Relaxed point defects in Zr3Ti2Si3 (P63/mcm)

Each is one defect in a periodic cell, named by the atoms that it adds and removes. Nearby atoms may have rearranged, and its site needn't be the most stable one. Unless it was free, the lattice is the bulk crystal's, which may come from another functional.

One interstitial He atom (HeSi12Ti8Zr12), relaxed in r2SCAN with the lattice free:
33
Lattice="-3.9028 -6.7597 0.0001 3.9028 -6.7597 -0.0001 -0.0002 0 10.726" pbc="T T T"
Si 1.505 -10.828 1.295
Zr 2.871 -8.463 1.307
Zr -1.974 -6.753 1.306
Si 0.757 -6.753 1.296
Zr 2.871 -5.043 1.307
Si 1.505 -2.679 1.295
Ti -0.045 -9.007 2.616
Ti -0.045 -4.5 2.616
Zr 0.942 -11.803 3.964
Si 2.305 -9.442 3.964
Si -0.844 -6.753 3.964
Zr 1.883 -6.753 3.964
Si 2.305 -4.065 3.964
Zr 0.942 -1.703 3.964
Ti -0.045 -9.006 5.312
Ti -0.045 -4.5 5.312
Si 1.505 -10.828 6.633
Zr 2.87 -8.463 6.621
Zr -1.974 -6.753 6.621
Si 0.757 -6.753 6.633
Zr 2.87 -5.043 6.621
Si 1.505 -2.679 6.633
Ti -0.045 -9.006 7.975
Ti -0.045 -4.5 7.975
Zr 0.983 -11.732 9.327
Si 2.328 -9.403 9.327
Si -0.888 -6.753 9.327
Zr 1.802 -6.753 9.327
He 3.858 -6.753 9.326
Si 2.328 -4.103 9.327
Zr 0.983 -1.774 9.327
Ti -0.045 -9.006 10.679
Ti -0.045 -4.5 10.679
